Relaxed point defects in KS4Cu4 (P-3m1)

Each is one defect in a periodic cell, named by the atoms that it adds and removes. Nearby atoms may have rearranged, and its site needn't be the most stable one. Unless it was free, the lattice is the bulk crystal's, which may come from another functional.

One Cu vacancy (Cu27K7S28), relaxed in r2SCAN:
62
Lattice="7.6315 6.6091 0 1.9079 -9.9136 0 -5.7236 -16.5227 -12.8109" pbc="T T T"
K -1.906 -23.184 -12.758
K -3.813 -19.832 -12.798
K 0 -19.827 -12.8
K -5.679 -16.495 -12.758
K -1.954 -16.498 -12.758
K 1.902 -16.523 -12.798
K 0.003 -13.213 -12.798
S -1.903 -20.918 -10.487
S -3.825 -17.616 -10.518
S 0.007 -17.633 -10.487
S 3.827 -17.62 -10.518
S -1.91 -14.332 -10.518
S 1.908 -14.32 -10.485
S -0.011 -11.016 -10.487
Cu -1.935 -18.703 -10.212
Cu 1.941 -18.713 -10.212
Cu -0.015 -15.412 -10.211
Cu 3.815 -15.439 -10.211
Cu -1.913 -12.152 -10.212
Cu 1.923 -12.108 -10.211
Cu -0.002 -17.619 -8.167
Cu -1.912 -14.317 -8.232
Cu 1.908 -14.32 -8.165
Cu 0.006 -11.016 -8.167
Cu 3.82 -11.013 -8.232
Cu 1.908 -7.715 -8.232
Cu 3.812 -4.41 -8.167
S -1.915 -16.515 -7.477
S 1.917 -16.527 -7.451
S -0.009 -13.224 -7.451
S 3.815 -13.208 -7.451
S 1.918 -9.911 -7.477
S 3.813 -6.62 -7.477
S -1.908 -9.914 -7.45
S 1.911 -9.913 -5.373
S 5.721 -9.911 -5.373
S 3.815 -6.613 -5.373
S -0.001 -13.22 -5.349
S 0.002 -6.609 -5.349
S 1.907 -3.303 -5.349
S 5.724 -3.305 -5.347
Cu -0.005 -15.425 -4.631
Cu 1.907 -12.111 -4.631
Cu 0.006 -8.815 -4.629
Cu 3.816 -8.812 -4.646
Cu 1.914 -5.51 -4.631
Cu 5.718 -5.511 -4.629
Cu 3.815 -2.197 -4.629
Cu 1.907 -7.711 -2.62
Cu 5.723 -7.71 -2.62
Cu 0 -4.406 -2.615
Cu 3.815 -4.406 -2.609
Cu 7.632 -4.407 -2.609
Cu 1.909 -1.102 -2.62
Cu 5.724 -1.101 -2.609
S 3.816 -8.812 -2.317
S 1.909 -5.51 -2.3
S 5.721 -5.508 -2.299
S 0.001 -2.201 -2.3
S 3.816 -2.2 -2.299
S 7.634 -2.205 -2.299
S 5.721 1.102 -2.3
